Relaxed structures: P63/mmc MoS2(0001) on F-43m CdTe(111)A

9 cells of MoS2(0001) on 4 of CdTe(111)A, with [2-1-10] along [10-1]; the film is strained by −3.1% and −3.1% in the plane and +2.0% along its normal. The learned potential PET-MAD placed the film on the substrate, for up to three pairs of terminations. DFT then relaxed up to 6 Å on each side of the interface, with the rest of the substrate held and the rest of the film rigid, and the same atoms of each slab alone.

The interface (24 Cd, 36 Mo, 72 S and 24 Te atoms), relaxed in r2SCAN+rVV10:
156
Lattice="9.2304 0 0 -4.6152 7.9938 0 0 0 60.48" pbc="T T F"
Cd 4.575 2.646 7.666
Te 0.01 0.002 8.3
Te 4.629 0.021 8.53
Te 2.324 4 8.53
Te 6.877 3.972 8.473
Cd 7.095 1.246 9.549
Cd -0.046 5.311 9.541
Cd 4.617 5.52 9.55
Cd 2.152 1.244 9.554
Te 2.308 1.332 12.369
Te 6.923 1.332 12.369
Te 0 5.329 12.369
Te 4.615 5.329 12.369
Cd 0 2.665 13.312
Cd 4.615 2.665 13.312
Cd -2.308 6.662 13.312
Cd 2.308 6.662 13.312
Te 0 2.665 16.138
Te 4.615 2.665 16.138
Te -2.308 6.662 16.138
Te 2.308 6.662 16.138
Cd 0 0 17.08
Cd 4.615 0 17.08
Cd -2.308 3.997 17.08
Cd 2.308 3.997 17.08
Te 0 0 19.906
Te 4.615 0 19.906
Te -2.308 3.997 19.906
Te 2.308 3.997 19.906
Cd 2.308 1.332 20.848
Cd 6.923 1.332 20.848
Cd 0 5.329 20.848
Cd 4.615 5.329 20.848
Te 2.308 1.332 23.667
Te 6.936 1.335 23.658
Te 0.002 5.332 23.697
Te 4.625 5.329 23.659
Cd 4.628 2.661 24.577
Cd 2.332 6.668 24.622
Cd 0.006 2.655 24.651
Cd -2.314 6.665 24.651
Te 4.632 2.654 27.427
Te 2.577 6.804 27.441
Te 0.018 2.392 27.475
Te -2.569 6.822 27.473
Cd 2.162 4.095 27.581
Cd 0.008 7.771 27.582
Cd -2.124 4.109 27.698
S 2.238 1.277 30.9
S 5.321 1.264 30.911
S 8.384 1.267 30.91
S 6.855 3.943 30.895
S 0.706 3.955 30.915
S 3.767 3.954 30.911
S -0.825 6.605 30.915
S 2.235 6.605 30.946
S 5.301 6.605 30.911
Mo 0.699 0.389 32.495
Mo 3.775 0.389 32.498
Mo 6.854 0.387 32.517
Mo -0.836 3.051 32.49
Mo 2.238 3.052 32.498
Mo 5.311 3.051 32.485
Mo -2.378 5.723 32.49
Mo 0.701 5.719 32.523
Mo 3.775 5.72 32.518
S 2.237 1.277 34.086
S 5.309 1.285 34.088
S 8.398 1.283 34.09
S 0.697 3.932 34.092
S 3.78 3.933 34.089
S 6.851 3.941 34.071
S -0.849 6.609 34.092
S 2.239 6.607 34.113
S 5.323 6.609 34.091
S 0.7 0.39 37.228
S 3.777 0.39 37.228
S 6.853 0.39 37.228
S -0.839 3.054 37.228
S 2.238 3.054 37.228
S 5.315 3.054 37.228
S -2.377 5.719 37.228
S 0.7 5.719 37.228
S 3.777 5.719 37.228
Mo 2.238 1.278 38.814
Mo 5.315 1.278 38.814
Mo 8.392 1.278 38.814
Mo 0.7 3.942 38.814
Mo 3.777 3.942 38.814
Mo 6.853 3.942 38.814
Mo -0.839 6.607 38.814
Mo 2.238 6.607 38.814
Mo 5.315 6.607 38.814
S 0.7 0.39 40.401
S 3.777 0.39 40.401
S 6.853 0.39 40.401
S -0.839 3.054 40.401
S 2.238 3.054 40.401
S 5.315 3.054 40.401
S -2.377 5.719 40.401
S 0.7 5.719 40.401
S 3.777 5.719 40.401
S 2.238 1.278 43.552
S 5.315 1.278 43.552
S 8.392 1.278 43.552
S 0.7 3.942 43.552
S 3.777 3.942 43.552
S 6.853 3.942 43.552
S -0.839 6.607 43.552
S 2.238 6.607 43.552
S 5.315 6.607 43.552
Mo 0.7 0.39 45.138
Mo 3.777 0.39 45.138
Mo 6.853 0.39 45.138
Mo -0.839 3.054 45.138
Mo 2.238 3.054 45.138
Mo 5.315 3.054 45.138
Mo -2.377 5.719 45.138
Mo 0.7 5.719 45.138
Mo 3.777 5.719 45.138
S 2.238 1.278 46.725
S 5.315 1.278 46.725
S 8.392 1.278 46.725
S 0.7 3.942 46.725
S 3.777 3.942 46.725
S 6.853 3.942 46.725
S -0.839 6.607 46.725
S 2.238 6.607 46.725
S 5.315 6.607 46.725
S 0.69 0.39 49.76
S 3.766 0.39 49.76
S 6.843 0.39 49.76
S -0.849 3.055 49.76
S 2.228 3.055 49.76
S 5.305 3.055 49.76
S -2.387 5.72 49.76
S 0.69 5.72 49.76
S 3.766 5.72 49.76
Mo 2.228 1.277 51.347
Mo 5.305 1.277 51.347
Mo 8.381 1.277 51.347
Mo 0.689 3.942 51.347
Mo 3.766 3.942 51.347
Mo 6.843 3.942 51.347
Mo -0.849 6.606 51.347
Mo 2.228 6.606 51.347
Mo 5.305 6.606 51.347
S 0.691 0.39 52.934
S 3.768 0.39 52.934
S 6.844 0.39 52.934
S -0.848 3.055 52.934
S 2.229 3.055 52.934
S 5.306 3.055 52.934
S -2.386 5.719 52.934
S 0.691 5.719 52.934
S 3.768 5.719 52.934

The strained slab of P63/mmc MoS2(0001) alone (36 Mo and 72 S atoms), relaxed in r2SCAN+rVV10:
108
Lattice="9.2304 0 0 -4.6152 7.9938 0 0 0 35.84" pbc="T T F"
S 2.252 1.283 6.962
S 5.328 1.283 6.961
S 8.405 1.283 6.961
S 0.713 3.948 6.961
S 3.79 3.947 6.962
S 6.867 3.948 6.961
S -0.825 6.612 6.961
S 2.251 6.612 6.961
S 5.328 6.613 6.962
Mo 0.712 0.394 8.548
Mo 3.789 0.394 8.548
Mo 6.866 0.393 8.548
Mo -0.827 3.058 8.548
Mo 2.25 3.058 8.548
Mo 5.327 3.058 8.548
Mo -2.365 5.723 8.548
Mo 0.712 5.723 8.548
Mo 3.789 5.723 8.548
S 2.251 1.283 10.134
S 5.328 1.283 10.134
S 8.404 1.283 10.134
S 0.712 3.948 10.134
S 3.79 3.948 10.134
S 6.866 3.948 10.134
S -0.826 6.612 10.134
S 2.251 6.613 10.134
S 5.328 6.613 10.134
S 0.707 0.389 13.172
S 3.784 0.389 13.172
S 6.861 0.389 13.172
S -0.831 3.053 13.172
S 2.246 3.053 13.172
S 5.322 3.053 13.172
S -2.37 5.718 13.172
S 0.707 5.718 13.172
S 3.784 5.718 13.172
Mo 2.245 1.277 14.759
Mo 5.322 1.277 14.759
Mo 8.399 1.277 14.759
Mo 0.707 3.942 14.759
Mo 3.784 3.942 14.759
Mo 6.861 3.942 14.759
Mo -0.831 6.606 14.759
Mo 2.245 6.606 14.759
Mo 5.322 6.606 14.759
S 0.707 0.389 16.346
S 3.784 0.389 16.346
S 6.861 0.389 16.346
S -0.831 3.053 16.346
S 2.246 3.053 16.346
S 5.322 3.053 16.346
S -2.37 5.718 16.346
S 0.707 5.718 16.346
S 3.784 5.718 16.346
S 2.245 1.277 19.497
S 5.322 1.277 19.497
S 8.399 1.277 19.497
S 0.707 3.942 19.497
S 3.784 3.942 19.497
S 6.861 3.942 19.497
S -0.831 6.606 19.497
S 2.245 6.606 19.497
S 5.322 6.606 19.497
Mo 0.707 0.389 21.083
Mo 3.784 0.389 21.083
Mo 6.861 0.389 21.083
Mo -0.831 3.053 21.083
Mo 2.246 3.053 21.083
Mo 5.322 3.053 21.083
Mo -2.37 5.718 21.083
Mo 0.707 5.718 21.083
Mo 3.784 5.718 21.083
S 2.245 1.277 22.67
S 5.322 1.277 22.67
S 8.399 1.277 22.67
S 0.707 3.942 22.67
S 3.784 3.942 22.67
S 6.861 3.942 22.67
S -0.831 6.606 22.67
S 2.245 6.606 22.67
S 5.322 6.606 22.67
S 0.697 0.39 25.705
S 3.774 0.39 25.705
S 6.851 0.39 25.705
S -0.842 3.054 25.705
S 2.235 3.054 25.705
S 5.312 3.054 25.705
S -2.38 5.719 25.705
S 0.697 5.719 25.705
S 3.774 5.719 25.705
Mo 2.235 1.276 27.292
Mo 5.312 1.276 27.292
Mo 8.389 1.276 27.292
Mo 0.697 3.941 27.292
Mo 3.773 3.941 27.292
Mo 6.85 3.941 27.292
Mo -0.842 6.605 27.292
Mo 2.235 6.605 27.292
Mo 5.312 6.605 27.292
S 0.698 0.389 28.879
S 3.775 0.389 28.879
S 6.852 0.389 28.879
S -0.84 3.054 28.879
S 2.236 3.054 28.879
S 5.313 3.054 28.879
S -2.379 5.718 28.879
S 0.698 5.718 28.879
S 3.775 5.718 28.879

The interface (24 Cd, 36 Mo, 72 S and 24 Te atoms), relaxed in r2SCAN+rVV10:
156
Lattice="9.2304 0 0 -4.6152 7.9938 0 0 0 60.48" pbc="T T F"
Te 4.694 0.045 6.903
Te 9.175 0.044 6.903
Te 6.935 3.925 6.899
Cd 2.319 0.763 8.107
Cd 6.935 1.339 8.126
Cd -0.489 5.624 8.108
Cd 5.13 5.624 8.114
Te 2.308 1.342 10.862
Te 6.923 1.333 10.943
Te 0.007 5.325 10.865
Te 4.607 5.325 10.866
Cd 0 2.665 11.822
Cd 4.615 2.665 11.822
Cd -2.308 6.662 11.822
Cd 2.308 6.662 11.822
Te 0 2.665 14.648
Te 4.615 2.665 14.648
Te -2.308 6.662 14.648
Te 2.308 6.662 14.648
Cd 0 0 15.591
Cd 4.615 0 15.591
Cd -2.308 3.997 15.591
Cd 2.308 3.997 15.591
Te 0 0 18.417
Te 4.615 0 18.417
Te -2.308 3.997 18.417
Te 2.308 3.997 18.417
Cd 2.308 1.332 19.359
Cd 6.923 1.332 19.359
Cd 0 5.329 19.359
Cd 4.615 5.329 19.359
Te 2.308 1.332 22.185
Te 6.923 1.332 22.185
Te 0 5.329 22.185
Te 4.615 5.329 22.185
Cd 4.616 2.658 23.016
Cd -2.301 6.663 23.019
Cd 2.303 6.663 23.009
Cd 0.009 2.661 23.434
Te 4.648 2.674 25.805
Te -2.283 6.641 25.808
Te 2.384 6.622 25.797
Cd 0.059 7.975 26.003
Te 0.034 2.65 26.49
Cd 2.557 4.095 27.142
Cd 6.76 4.099 27.124
Cd 4.662 7.735 27.134
Te 4.672 5.306 28.758
S 0.155 0.833 31.668
S 3.233 0.833 31.671
S 6.311 0.834 31.671
S -1.381 3.497 31.668
S 1.694 3.498 31.668
S 4.773 3.49 31.677
S -2.915 6.164 31.676
S 0.157 6.161 31.671
S 3.224 6.168 31.683
Mo 0.157 2.609 33.258
Mo 3.233 2.61 33.262
Mo 6.312 2.61 33.263
Mo -1.382 5.273 33.262
Mo 1.695 5.273 33.265
Mo 4.771 5.275 33.253
Mo -2.921 7.939 33.261
Mo 0.157 7.939 33.257
Mo 3.234 7.94 33.265
S 0.158 0.834 34.85
S 3.234 0.832 34.848
S -1.38 3.497 34.849
S 1.694 3.496 34.849
S 4.771 3.5 34.849
S -2.923 6.161 34.849
S 0.155 6.163 34.849
S 6.309 0.833 34.85
S 3.236 6.16 34.852
S 0.155 2.612 38
S 3.232 2.612 38
S 6.309 2.612 38
S -1.383 5.276 38
S 1.694 5.276 38
S 4.771 5.276 38
S -2.922 7.941 38
S 0.155 7.941 38
S 3.232 7.941 38
Mo 0.155 0.835 39.587
Mo 3.232 0.835 39.587
Mo 6.309 0.835 39.587
Mo -1.383 3.5 39.587
Mo 1.694 3.5 39.587
Mo 4.771 3.5 39.587
Mo -2.921 6.164 39.587
Mo 0.155 6.164 39.587
Mo 3.232 6.164 39.587
S 0.155 2.612 41.173
S 3.232 2.612 41.173
S 6.309 2.612 41.173
S -1.383 5.276 41.173
S 1.694 5.276 41.173
S 4.771 5.276 41.173
S -2.922 7.941 41.173
S 0.155 7.941 41.173
S 3.232 7.941 41.173
S 0.155 0.835 44.324
S 3.232 0.835 44.324
S 6.309 0.835 44.324
S -1.383 3.5 44.324
S 1.694 3.5 44.324
S 4.771 3.5 44.324
S -2.921 6.164 44.324
S 0.155 6.164 44.324
S 3.232 6.164 44.324
Mo 0.155 2.612 45.911
Mo 3.232 2.612 45.911
Mo 6.309 2.612 45.911
Mo -1.383 5.276 45.911
Mo 1.694 5.276 45.911
Mo 4.771 5.276 45.911
Mo -2.922 7.941 45.911
Mo 0.155 7.941 45.911
Mo 3.232 7.941 45.911
S 0.155 0.835 47.497
S 3.232 0.835 47.497
S 6.309 0.835 47.497
S -1.383 3.5 47.497
S 1.694 3.5 47.497
S 4.771 3.5 47.497
S -2.921 6.164 47.497
S 0.155 6.164 47.497
S 3.232 6.164 47.497
S 0.145 2.613 50.533
S 3.222 2.613 50.533
S 6.299 2.613 50.533
S -1.393 5.277 50.533
S 1.684 5.277 50.533
S 4.76 5.277 50.533
S -2.932 7.942 50.533
S 0.145 7.942 50.533
S 3.222 7.942 50.533
Mo 0.145 0.834 52.12
Mo 3.222 0.834 52.12
Mo 6.299 0.834 52.12
Mo -1.393 3.499 52.12
Mo 1.683 3.499 52.12
Mo 4.76 3.499 52.12
Mo -2.932 6.164 52.12
Mo 0.145 6.164 52.12
Mo 3.222 6.164 52.12
S 0.146 2.612 53.707
S 3.223 2.612 53.707
S 6.3 2.612 53.707
S -1.392 5.277 53.707
S 1.685 5.277 53.707
S 4.761 5.277 53.707
S -2.931 7.941 53.707
S 0.146 7.941 53.707
S 3.223 7.941 53.707
